Relaxed structures from a DFT study of these cases:
- an O vacancy with added NH near the interface of amorphous HfO2 on amorphous InGaZn4O7
- an O vacancy near the interface of amorphous HfO2 on amorphous InGaZn4O7

They can include metastable forms and reference structures, such as a clean host or a free molecule. Learned potentials proposed many of the starting structures, and made any amorphous part.

A periodic cell (Ga11HHf40In11NO156Zn44, charge +4), relaxed in HSE06:
264
Lattice="11 0 0 0 11 0 0 0 26.5684" pbc="T T T"
O 4.402 8.644 0.107
O 2.947 6.516 0.632
O 10.926 7.175 0.561
In 1.538 2.547 0.827
O 6.768 9.006 0.914
O 9.723 9.552 0.858
Zn 0.204 10.817 1.011
Zn 7.317 7.137 1.095
O 6.164 5.564 1.287
Zn 5.904 1.841 1.447
Zn 2.861 8.405 1.408
O 5.191 0.022 1.496
O 1.362 4.495 1.473
In 7.986 10.541 1.548
O 1.856 9.982 1.567
Zn 4.399 5.993 1.927
O 10.903 1.613 1.961
Zn 3.349 0.083 2.127
O 7.819 1.457 2.239
Zn 10.157 7.958 2.191
O 2.657 1.874 2.442
Zn 5.545 9.206 2.51
O 5.412 3.26 2.634
O 8.908 4.113 2.638
Ga 9.325 2.355 2.704
Zn 6.937 4.394 2.665
O 8.424 7.22 2.763
O 4.278 7.809 2.793
Zn 1.479 5.138 3.255
O 3.459 5.423 3.609
O 7.09 9.964 3.591
Zn 0.993 1.786 3.677
In 3.726 3.203 3.737
O 0.102 6.444 3.66
O 10.266 9.106 3.939
O 4.048 10.498 3.942
In 9.067 5.655 4.091
Zn 5.808 0.218 4.413
O 9.937 1.8 4.442
O 1.721 3.462 4.434
Zn 8.185 8.567 4.351
Ga 3.73 7.092 4.459
O 7.117 4.837 4.616
O 2.216 8.261 4.6
Zn 10.096 10.877 4.703
Ga 0.42 7.876 4.764
O 5.003 2.013 5.03
O 1.287 0.252 5.051
Ga 2.751 9.99 5.069
Zn 6.328 3.329 5.381
O 8.294 7.134 5.653
O 5.079 7.348 5.654
O 10.002 4.836 5.838
Zn 0.977 4.507 5.944
Zn 9.532 2.943 6.038
Zn 6.532 6.098 6.07
O 8.983 10.398 6.226
O 2.276 5.834 6.404
O 6.05 10.847 6.431
Ga 1.182 1.241 6.631
O 0.079 7.794 6.563
Zn 5.402 8.971 6.648
Zn 4.681 1.306 6.789
O 7.771 2.314 6.772
O 3.399 9.555 6.754
O 5.378 4.397 6.88
Ga 7.72 0.424 7.017
O 0.361 2.819 6.963
In 9.463 6.422 7.267
Zn 10.232 9.4 7.344
O 2.859 1.135 7.38
Zn 3.678 5.054 7.475
Zn 1.919 7.338 7.546
O 0.321 0.014 7.746
O 7.615 5.461 7.981
O 6.402 8.244 8.24
In 6.692 3.513 8.292
Ga 2.663 10.361 8.291
O 5.209 1.987 8.597
O 10.664 5.475 8.727
Zn 0.562 3.743 8.764
O 3.602 6.642 8.828
O 9.561 8.218 8.834
O 1.731 8.805 8.798
O 7.706 0.101 8.877
O 2.535 3.981 8.968
Zn 3.236 2.202 9.216
Zn 4.605 8.227 9.208
Zn 5.775 0.325 9.447
O 4.236 10.123 9.426
Ga 0.221 0.714 9.461
In 6.59 6.21 9.602
In 7.821 9.083 9.592
O 2.04 0.553 9.738
O 10.647 2.363 9.841
O 7.523 3.163 10.226
O 5.303 4.649 10.232
In 0.33 8.817 10.272
Ga 10.121 5.935 10.384
O 10.187 10.558 10.434
Zn 8.181 1.359 10.529
In 3.32 5.366 10.45
O 5.896 7.812 10.684
O 8.303 6.198 10.902
Zn 5.59 2.744 11.039
O 6.411 0.806 11.223
O 3.808 1.853 11.234
O 0.167 7.1 11.313
In 3.359 10.779 11.288
Zn 8.35 4.27 11.581
O 10.322 4.486 11.588
O 8.058 9.261 11.672
Zn 10.719 2.579 11.77
O 1.585 9.778 11.839
O 2.244 4.554 12.04
O 3.582 6.903 12.16
Zn 9.446 10.538 12.24
Ga 5.116 7.904 12.329
O 9.068 1.514 12.431
Zn 2.571 2.696 12.403
Zn 8.183 7.484 12.515
O 4.678 9.687 12.511
Zn 2.238 8.239 12.742
Zn 6.495 10.492 12.7
O 0.924 1.74 13.037
Zn 0.173 5.611 12.966
H 6.39 3.166 13.153
O 5.515 3.579 13.209
O 6.347 7.089 13.444
O 8.141 4.073 13.508
Zn 2.885 5.542 13.513
O 9.467 6.69 13.793
Zn 1.075 10.747 13.759
Zn 6.44 5.175 13.927
O 1.319 6.979 13.943
O 6.116 1.044 14.032
O 10.179 9.933 13.954
Ga 8.652 2.375 14.071
O 7.218 9.551 14.336
O 2.962 2.714 14.353
Zn 10.694 8.057 14.446
O 2.393 9.405 14.407
O 10.883 4.243 14.548
N 7 1.688 14.883
Hf 4.799 2.393 14.969
Hf 0.961 2.547 15.039
Hf 9.269 5.275 15.325
O 3.108 5.721 15.337
O 9.826 1.817 15.407
O 4.49 8.248 15.433
Zn 3.861 10.176 15.45
Hf 8.784 10.219 15.432
O 7.26 5.909 15.528
Hf 6.559 7.904 15.528
O 1.223 0.619 15.598
Hf 2.488 7.686 15.725
O 7.405 0.877 16.039
O 5.059 3.962 16.128
O 8.593 8.303 16.067
O 4.586 0.82 16.213
O 8.242 3.801 16.244
O 0.58 8.223 16.245
O 1.781 3.404 16.728
O 6.138 9.41 17.018
O 10.01 10.124 16.98
Hf 3.311 4.812 17.118
O 9.788 6.057 17.061
O 2.846 9.36 17.141
O 5.759 6.81 17.172
Hf 1.144 10.586 17.32
Hf 8.875 2.226 17.396
Hf 6.645 4.922 17.409
O 3.045 6.785 17.622
Hf 10.116 8 17.617
Hf 5.905 0.312 17.702
Hf 4.611 8.244 17.984
O 10.196 3.599 18.219
O 2.1 1.01 18.263
O 10.512 1.107 18.253
O 7.336 3.147 18.4
O 7.793 0.608 18.526
O 4.843 4.585 18.491
Hf 0.979 2.578 18.603
O 7.702 6.023 18.813
O 8.698 8.761 18.893
O 0.332 9.388 18.908
O 4.779 10.149 18.916
O 2.293 4.238 19.107
O 5.242 1.718 19.202
O 0.138 6.691 19.181
Hf 9.502 5.242 19.3
Hf 9.451 10.652 19.522
O 5.508 7.66 19.77
Hf 4.215 3.531 20.099
Hf 7.202 2.211 20.319
Hf 7.597 7.798 20.265
Hf 1.592 5.776 20.359
Hf 4.376 0.22 20.532
O 8.57 3.85 20.537
O 8.995 1.313 20.634
O 0.607 2.302 20.566
O 2.63 7.595 20.65
O 2.422 10.627 20.638
Hf 1.21 9.077 20.705
O 10.832 4.81 20.898
O 8.922 6.57 21.004
O 3.355 1.958 21.065
O 5.893 3.608 21.114
O 10.848 10.57 21.124
O 8.363 9.655 21.194
O 6.225 0.634 21.323
O 3.445 5.047 21.282
Hf 9.92 2.872 21.665
Hf 4.654 7.532 21.661
O 4.673 9.622 21.824
Hf 1.591 1.085 21.869
O 10.969 8.02 22.066
O 6.664 8.149 22.124
O 1.334 5.931 22.438
O 7.814 2.605 22.644
O 5.751 6.017 22.557
Hf 10.055 6.044 22.622
Hf 6.534 10.175 22.69
Hf 9.847 9.91 22.842
O 1.667 3.18 22.93
O 1.646 9.665 22.905
O 10.827 1.291 22.989
Hf 6.529 4.2 23.003
Hf 2.869 4.639 23.226
O 10.231 4.05 23.311
O 3.551 7.368 23.358
O 8.189 5.554 23.482
Hf 1.506 7.705 23.542
O 8.266 10.941 23.533
O 4.604 3.573 23.643
O 2.556 0.954 23.67
O 8.865 8.252 23.708
Hf 7.056 7.2 24.07
O 5.719 0.684 24.164
O 10.904 6.768 24.536
O 6.041 8.99 24.466
Hf 0.429 2.561 24.571
Hf 7.721 1.551 24.661
O 10.798 9.699 24.684
Hf 4.087 1.923 24.853
O 2.39 5.768 24.857
Hf 1.876 10.486 24.894
O 7.166 3.618 24.969
Zn 9.083 4.198 25.017
O 9.493 2.14 25.178
O 5.581 6.151 25.188
O 2.157 8.497 25.294
O 2.371 2.985 25.502
Hf 3.9 7.202 25.459
Hf 9.826 8.175 25.67
O 3.658 0.081 25.767
O 10.932 4.169 25.822
O 8.147 7.118 25.878
O 0.86 0.921 25.976
Hf 5.545 10.218 26.084
O 7.282 0.39 26.263
Zn 5.892 4.443 26.252
O 5.108 2.639 26.387
Hf 1.072 5.695 26.462

A periodic cell (Ga11HHf40In11NO156Zn44, charge +4, net moment 2 μB), relaxed in HSE06:
264
Lattice="11 0 0 0 11 0 0 0 26.5684" pbc="T T T"
O 4.379 8.618 0.104
O 10.918 7.148 0.534
O 2.946 6.483 0.622
In 1.541 2.503 0.855
O 6.746 8.982 0.92
O 9.719 9.523 0.854
Zn 0.2 10.786 1.035
Zn 7.32 7.118 1.091
O 6.172 5.547 1.286
Zn 5.9 1.808 1.444
Zn 2.861 8.37 1.429
O 1.333 4.462 1.47
In 7.98 10.509 1.545
O 5.174 10.994 1.505
O 1.857 9.951 1.571
Zn 4.411 5.984 1.936
O 10.913 1.575 1.984
Zn 3.341 0.043 2.18
O 7.825 1.425 2.238
Zn 10.175 7.928 2.184
O 2.664 1.842 2.469
Zn 5.536 9.171 2.537
O 5.406 3.246 2.593
O 8.923 4.084 2.618
Ga 9.331 2.324 2.715
Zn 6.944 4.358 2.664
O 8.442 7.19 2.749
O 4.255 7.784 2.822
Zn 1.497 5.119 3.245
O 3.475 5.391 3.598
O 0.13 6.458 3.635
O 7.102 9.929 3.583
Zn 1.002 1.767 3.716
In 3.759 3.176 3.749
O 10.261 9.107 3.945
O 4.072 10.485 3.987
In 9.097 5.622 4.071
Zn 8.198 8.531 4.333
Zn 5.85 0.193 4.429
O 1.749 3.454 4.43
O 9.947 1.786 4.456
Ga 3.701 7.038 4.512
O 7.156 4.787 4.604
O 2.23 8.274 4.639
Zn 10.085 10.867 4.741
Ga 0.431 7.886 4.759
O 5.055 2 5.032
O 1.319 0.237 5.092
Ga 2.79 9.982 5.139
Zn 6.402 3.288 5.45
O 8.311 7.103 5.636
O 5.103 7.327 5.651
O 10.062 4.832 5.814
Zn 1.045 4.524 5.935
Zn 6.555 6.062 6.031
Zn 9.572 2.939 6.064
O 2.367 5.903 6.289
O 9.007 10.409 6.29
O 6.1 10.808 6.436
O 0.11 7.795 6.562
Ga 1.217 1.222 6.674
Zn 5.439 8.935 6.672
Zn 4.72 1.25 6.779
O 7.809 2.317 6.815
O 3.443 9.53 6.829
O 0.416 2.825 6.941
O 5.439 4.417 6.879
Ga 7.735 0.431 7.087
In 9.502 6.408 7.24
O 2.901 1.105 7.415
Zn 3.732 5.093 7.411
Zn 10.283 9.402 7.366
Zn 2.035 7.419 7.475
O 0.337 0.029 7.792
O 7.692 5.419 7.992
O 6.429 8.225 8.282
In 6.685 3.517 8.372
Ga 2.745 10.383 8.406
O 5.277 1.947 8.537
Zn 0.617 3.745 8.735
O 10.688 5.457 8.709
O 2.59 4.005 8.826
O 3.644 6.685 8.777
O 9.593 8.198 8.838
O 1.772 8.823 8.794
O 7.702 0.111 8.957
Zn 3.322 2.241 9.177
Zn 4.611 8.27 9.285
Ga 0.285 0.723 9.506
In 6.597 6.259 9.515
Zn 5.787 0.406 9.586
In 7.872 9.089 9.599
O 4.279 10.154 9.573
O 2.094 0.578 9.826
O 10.721 2.387 9.829
O 5.341 4.676 10.14
O 7.482 3.122 10.334
Ga 10.064 5.923 10.326
In 0.376 8.822 10.252
In 3.333 5.341 10.358
O 10.219 10.548 10.434
Zn 8.171 1.349 10.67
O 5.92 7.778 10.72
O 8.274 6.174 10.888
O 3.914 2.002 11.092
Zn 5.654 2.892 11.278
O 0.132 7.093 11.266
O 6.441 0.726 11.408
In 3.462 10.908 11.499
O 10.247 4.478 11.584
Zn 10.79 2.604 11.736
Zn 8.27 4.3 11.672
O 8.116 9.165 11.688
O 1.674 9.737 11.823
O 2.159 4.482 11.855
O 3.542 6.786 12.082
Zn 9.503 10.479 12.229
Zn 2.6 2.657 12.304
Ga 5.092 7.718 12.328
O 9.198 1.471 12.468
Zn 8.097 7.358 12.542
Zn 2.14 8.076 12.631
O 4.73 9.497 12.584
Zn 6.596 10.268 12.641
Zn 0.101 5.675 12.802
O 0.996 1.717 13.009
O 5.595 3.54 13.273
H 6.617 3.603 13.434
Zn 2.79 5.351 13.439
O 3.863 0.744 13.596
O 8.03 3.935 13.555
O 6.257 7.014 13.557
Zn 1.145 10.72 13.705
O 9.452 6.58 13.787
O 1.322 6.732 13.854
O 10.252 9.814 13.896
Ga 8.995 2.464 14.074
O 2.871 3.203 14.302
O 7.271 9.593 14.344
Zn 10.731 7.937 14.433
O 2.218 9.197 14.371
Zn 5.544 5.298 14.49
Zn 4.053 10.013 14.485
O 10.492 3.734 14.579
Hf 4.61 2.233 14.729
N 6.796 1.381 14.757
Hf 1.096 2.529 15.002
O 3.485 5.816 15.156
Hf 9.087 5.209 15.323
O 4.523 8.377 15.442
Hf 8.949 10.241 15.385
O 9.502 1.362 15.492
O 1.304 0.658 15.568
O 7.196 5.858 15.559
Hf 6.607 7.938 15.584
Hf 2.516 7.649 15.69
O 7.133 0.808 15.795
O 5.083 3.961 15.982
O 8.605 8.298 16.076
O 8.167 3.65 16.234
O 0.565 7.629 16.176
O 4.632 1.091 16.323
O 1.735 3.484 16.696
O 10.366 9.895 16.71
Hf 3.373 4.773 16.991
O 9.571 5.949 17.12
O 5.716 6.801 17.145
O 6.136 9.409 17.072
O 2.71 9.211 17.193
Hf 1.261 10.622 17.335
Hf 6.626 4.885 17.444
Hf 8.872 2.203 17.48
O 3.067 6.679 17.535
Hf 10.163 7.924 17.568
Hf 5.816 0.331 17.695
Hf 4.564 8.285 17.925
O 10.553 1.03 18.176
O 7.848 0.511 18.258
O 2.173 1.094 18.264
O 10.161 3.562 18.287
O 4.814 4.491 18.414
O 7.34 3.146 18.479
Hf 0.969 2.591 18.601
O 8.711 8.751 18.833
O 7.585 6.006 18.886
O 0.304 9.404 18.897
O 4.654 10.187 18.879
O 2.281 4.206 19.108
O 0.108 6.663 19.135
O 5.266 1.719 19.265
Hf 9.432 5.253 19.306
Hf 9.435 10.617 19.527
O 5.466 7.712 19.739
Hf 4.152 3.508 20.074
Hf 7.57 7.817 20.212
Hf 1.573 5.768 20.319
Hf 7.136 2.268 20.417
Hf 4.349 0.214 20.54
O 8.959 1.371 20.484
O 0.602 2.287 20.553
O 8.52 3.911 20.619
O 2.595 7.595 20.611
O 2.388 10.634 20.617
Hf 1.183 9.079 20.684
O 10.814 4.797 20.865
O 8.922 6.613 20.97
O 3.341 1.946 21.091
O 5.813 3.663 21.127
O 8.366 9.671 21.145
O 10.824 10.587 21.12
O 3.419 5.053 21.249
O 6.217 0.605 21.32
Hf 9.921 2.881 21.63
Hf 4.633 7.54 21.632
O 4.631 9.625 21.833
Hf 1.564 1.066 21.877
O 10.943 8.036 22.05
O 6.648 8.164 22.092
O 1.302 5.937 22.402
O 5.723 6.038 22.549
O 7.731 2.584 22.612
Hf 10.03 6.038 22.592
Hf 6.494 10.171 22.71
Hf 9.829 9.908 22.84
O 1.646 3.19 22.94
O 1.624 9.679 22.896
O 10.788 1.304 22.965
Hf 6.492 4.224 23.009
Hf 2.848 4.657 23.195
O 10.196 4.043 23.279
O 3.517 7.345 23.329
O 8.164 5.564 23.457
Hf 1.479 7.707 23.52
O 8.238 10.948 23.509
O 2.501 0.964 23.69
O 4.572 3.585 23.654
O 8.827 8.274 23.7
Hf 7.034 7.206 24.055
O 5.69 0.672 24.153
O 10.87 6.767 24.494
O 5.998 8.976 24.463
Hf 0.412 2.543 24.573
Hf 7.684 1.543 24.662
O 10.779 9.691 24.674
O 2.363 5.755 24.84
Hf 4.059 1.926 24.857
Hf 1.855 10.475 24.905
O 7.159 3.62 24.955
Zn 9.069 4.194 24.994
O 9.467 2.128 25.152
O 5.565 6.134 25.171
O 2.14 8.482 25.276
Hf 3.878 7.184 25.445
O 2.351 2.963 25.537
Hf 9.811 8.159 25.657
O 3.64 0.072 25.763
O 10.909 4.164 25.789
O 8.128 7.11 25.86
O 0.83 0.899 25.984
Hf 5.515 10.199 26.101
O 7.262 0.366 26.256
Zn 5.887 4.432 26.257
O 5.124 2.612 26.367
Hf 1.067 5.66 26.461

A periodic cell (Ga11HHf40In11NO156Zn44, charge +3, net moment 1 μB), relaxed in HSE06:
264
Lattice="11 0 0 0 11 0 0 0 26.5684" pbc="T T T"
O 4.385 8.615 0.104
O 10.918 7.14 0.534
O 2.948 6.482 0.625
O 9.723 9.516 0.848
In 1.537 2.497 0.851
O 6.755 8.975 0.91
Zn 0.207 10.777 1.024
Zn 7.328 7.11 1.086
O 6.176 5.539 1.287
Zn 5.904 1.8 1.43
Zn 2.865 8.368 1.427
O 1.341 4.458 1.469
In 7.984 10.505 1.538
O 5.176 10.986 1.494
O 1.855 9.943 1.59
Zn 4.416 5.987 1.935
O 10.915 1.57 1.987
Zn 3.345 0.042 2.17
O 7.833 1.419 2.243
Zn 10.172 7.926 2.181
O 2.666 1.841 2.465
Zn 5.541 9.165 2.521
O 5.418 3.232 2.595
O 8.928 4.082 2.637
Ga 9.335 2.321 2.724
Zn 6.949 4.356 2.67
O 8.443 7.188 2.754
O 4.258 7.782 2.828
Zn 1.501 5.115 3.243
O 3.481 5.387 3.597
O 0.134 6.452 3.639
O 7.101 9.923 3.576
Zn 1.009 1.763 3.715
In 3.764 3.174 3.744
O 10.269 9.105 3.941
O 4.069 10.493 3.978
In 9.096 5.628 4.09
Zn 8.203 8.537 4.348
Zn 5.85 0.191 4.42
O 1.752 3.451 4.431
O 9.953 1.789 4.467
Ga 3.704 7.032 4.523
O 7.154 4.79 4.611
O 2.236 8.275 4.647
Zn 10.093 10.866 4.741
Ga 0.436 7.882 4.758
O 5.053 2 5.03
O 1.316 0.238 5.097
Ga 2.794 9.987 5.135
Zn 6.4 3.289 5.454
O 8.321 7.106 5.648
O 5.111 7.324 5.657
O 10.063 4.842 5.836
Zn 1.048 4.525 5.938
Zn 9.572 2.948 6.077
Zn 6.565 6.061 6.053
O 2.375 5.905 6.275
O 8.984 10.386 6.263
O 6.101 10.812 6.424
O 0.107 7.791 6.558
Ga 1.204 1.235 6.676
Zn 5.45 8.937 6.672
Zn 4.71 1.245 6.772
O 7.807 2.32 6.812
O 3.475 9.558 6.817
O 5.425 4.412 6.875
O 0.419 2.846 6.954
Ga 7.736 0.433 7.07
In 9.508 6.415 7.277
O 2.888 1.11 7.408
Zn 3.724 5.094 7.427
Zn 10.287 9.412 7.354
Zn 2.016 7.401 7.483
O 0.257 0.084 7.773
O 7.681 5.422 7.974
O 6.436 8.23 8.288
In 6.654 3.523 8.38
Ga 2.764 10.388 8.397
O 5.26 1.94 8.53
O 1.728 8.864 8.727
Zn 0.604 3.758 8.765
O 2.583 4.01 8.829
O 10.711 5.493 8.761
O 3.596 6.693 8.781
O 9.592 8.213 8.821
O 7.69 0.117 8.941
Zn 3.301 2.244 9.19
Zn 4.622 8.245 9.28
Ga 0.267 0.737 9.502
In 6.651 6.247 9.547
Zn 5.767 0.401 9.583
In 7.88 9.102 9.592
O 4.272 10.136 9.572
O 2.078 0.571 9.803
O 10.709 2.397 9.859
O 5.35 4.671 10.105
In 0.381 8.846 10.231
O 7.49 3.131 10.325
In 3.339 5.335 10.373
Ga 10.173 5.949 10.425
O 10.194 10.55 10.413
Zn 8.171 1.34 10.615
O 5.906 7.742 10.723
O 8.334 6.18 10.895
O 3.897 1.997 11.086
Zn 5.655 2.863 11.28
O 0.224 7.153 11.32
O 6.43 0.752 11.393
In 3.441 10.901 11.504
O 10.308 4.486 11.612
Zn 8.33 4.287 11.651
O 8.088 9.172 11.683
Zn 10.758 2.583 11.785
O 1.653 9.749 11.81
O 2.212 4.444 11.874
O 3.503 6.798 12.069
Zn 9.502 10.456 12.221
Ga 5.05 7.726 12.323
O 9.14 1.43 12.408
Zn 2.64 2.628 12.394
Zn 8.066 7.361 12.536
Zn 2.025 8.032 12.592
O 4.731 9.508 12.561
Zn 6.573 10.294 12.634
O 0.977 1.722 13.031
Zn 0.072 5.492 13.063
O 5.624 3.565 13.256
H 6.622 3.667 13.406
Zn 2.768 5.341 13.448
O 8.139 3.941 13.543
O 6.236 7.045 13.544
O 3.923 0.76 13.558
Zn 1.133 10.722 13.737
O 9.414 6.62 13.778
O 1.307 6.75 13.936
O 10.223 9.861 13.921
Ga 8.585 2.232 14.031
O 2.265 9.213 14.326
O 2.868 3.144 14.368
Zn 10.671 7.963 14.435
O 7.203 9.661 14.365
Zn 5.512 5.323 14.497
Zn 4.075 10.039 14.488
O 10.772 4.127 14.598
N 6.934 1.496 14.848
Hf 4.681 2.193 14.756
Hf 0.997 2.545 15.009
O 3.52 5.821 15.126
Hf 9.108 5.193 15.29
O 9.703 1.585 15.396
Hf 8.884 10.296 15.395
O 7.178 5.877 15.531
O 4.52 8.391 15.465
O 1.28 0.629 15.575
Hf 6.601 7.937 15.575
Hf 2.512 7.674 15.66
O 7.307 0.888 16
O 5.09 3.94 15.982
O 8.607 8.334 16.013
O 8.15 3.705 16.235
O 0.561 7.922 16.185
O 4.65 0.989 16.288
O 1.739 3.433 16.731
O 10.174 10.029 16.846
Hf 3.358 4.748 16.954
O 9.599 6.003 17.074
O 5.706 6.8 17.134
O 6.176 9.39 17.094
O 2.73 9.217 17.191
Hf 1.226 10.581 17.304
Hf 8.844 2.195 17.413
Hf 6.617 4.891 17.409
O 3.031 6.657 17.489
Hf 10.125 7.949 17.566
Hf 5.851 0.319 17.683
Hf 4.557 8.291 17.905
O 10.492 1.068 18.226
O 10.151 3.571 18.226
O 2.107 1.033 18.271
O 7.328 3.152 18.44
O 4.792 4.494 18.391
O 7.805 0.589 18.453
Hf 0.95 2.578 18.587
O 8.696 8.755 18.847
O 7.605 6.006 18.854
O 0.308 9.387 18.895
O 4.668 10.167 18.877
O 2.268 4.186 19.127
O 0.104 6.652 19.122
O 5.241 1.712 19.235
Hf 9.441 5.236 19.276
Hf 9.441 10.636 19.515
O 5.462 7.683 19.732
Hf 4.17 3.502 20.056
Hf 7.561 7.795 20.205
Hf 7.165 2.215 20.343
Hf 1.568 5.755 20.305
Hf 4.351 0.205 20.523
O 8.97 1.316 20.603
O 0.588 2.293 20.558
O 8.529 3.865 20.572
O 2.596 7.583 20.6
O 2.393 10.627 20.631
Hf 1.19 9.072 20.678
O 10.802 4.802 20.862
O 8.908 6.588 20.965
O 3.339 1.947 21.071
O 5.843 3.613 21.103
O 10.829 10.567 21.123
O 3.445 5.064 21.236
O 8.348 9.647 21.17
O 6.209 0.6 21.313
Hf 9.905 2.865 21.643
Hf 4.628 7.512 21.616
O 4.641 9.602 21.814
Hf 1.569 1.079 21.86
O 10.946 8.018 22.044
O 6.64 8.13 22.089
O 1.311 5.925 22.395
O 5.72 6.006 22.549
O 7.763 2.576 22.63
Hf 10.033 6.031 22.578
Hf 6.506 10.149 22.68
Hf 9.814 9.886 22.821
O 1.672 3.194 22.944
O 1.646 9.648 22.896
O 10.81 1.299 22.975
Hf 6.502 4.189 22.986
Hf 2.874 4.665 23.18
O 10.213 4.04 23.287
O 3.522 7.324 23.327
O 8.165 5.542 23.446
Hf 1.483 7.69 23.516
O 8.239 10.922 23.522
O 4.582 3.564 23.642
O 2.51 0.954 23.675
O 8.832 8.239 23.689
Hf 7.029 7.18 24.043
O 5.695 0.661 24.155
O 10.88 6.749 24.499
O 6.009 8.963 24.454
Hf 7.695 1.534 24.65
Hf 0.424 2.543 24.567
O 10.779 9.67 24.659
Hf 4.061 1.912 24.846
O 2.374 5.738 24.843
Hf 1.854 10.463 24.882
O 7.156 3.609 24.954
Zn 9.07 4.182 24.986
O 9.474 2.121 25.153
O 5.563 6.13 25.179
O 2.142 8.471 25.275
Hf 3.878 7.179 25.444
O 2.353 2.944 25.541
Hf 9.813 8.142 25.646
O 3.641 0.055 25.75
O 10.912 4.153 25.801
O 8.132 7.092 25.855
O 0.834 0.882 25.979
Hf 5.522 10.194 26.08
Zn 5.887 4.424 26.25
O 7.26 0.371 26.26
O 5.112 2.608 26.366
Hf 1.069 5.654 26.455
